Relaxed crystal structures

Sr2HoRuO6 (P21/c), relaxed in r2SCAN:
{"group": "P2_1/c", "cell": {"a": 5.758, "b": 5.79, "c": 9.953, "beta": 125.02}, "sites": [["Sr", "4e", 0.2579, 0.0324, 0.7507], ["Ho", "2a", 0, 0, 0], ["Ru", "2d", 0.5, 0, 0.5], ["O", "4e", 0.1952, 0.0163, 0.2659], ["O", "4e", 0.2687, 0.7013, 0.0367], ["O", "4e", 0.3396, 0.2302, 0.0382]]}

K2RuSbO6 (R-3), relaxed in HSE06:
{"group": "R-3", "cell": {"a": 5.342, "c": 36.397}, "sites": [["K", "6c", 0, 0, 0.0687], ["K", "6c", 0, 0, 0.4283], ["Ru", "6c", 0, 0, 0.3324], ["Sb", "6c", 0, 0, 0.1679], ["O", "18f", 0.0035, 0.607, 0.0289], ["O", "18f", 0.0046, 0.6065, 0.5311]]}

Ag2RuSbO6 (R-3), relaxed in r2SCAN:
{"group": "R-3", "cell": {"a": 5.304, "c": 32.655}, "sites": [["Ag", "6c", 0, 0, 0.0658], ["Ag", "6c", 0, 0, 0.4277], ["Ru", "6c", 0, 0, 0.3314], ["Sb", "6c", 0, 0, 0.1687], ["O", "18f", 0.005, 0.6198, 0.0323], ["O", "18f", 0.0072, 0.6206, 0.5344]]}

K2BiRuO6 (R-3), relaxed in r2SCAN:
{"group": "R-3", "cell": {"a": 5.496, "c": 36.106}, "sites": [["K", "6c", 0, 0, 0.0673], ["K", "6c", 0, 0, 0.4261], ["Ru", "6c", 0, 0, 0.3323], ["Bi", "6c", 0, 0, 0.1689], ["O", "18f", 0.0043, 0.604, 0.0288], ["O", "18f", 0.0086, 0.6158, 0.534]]}
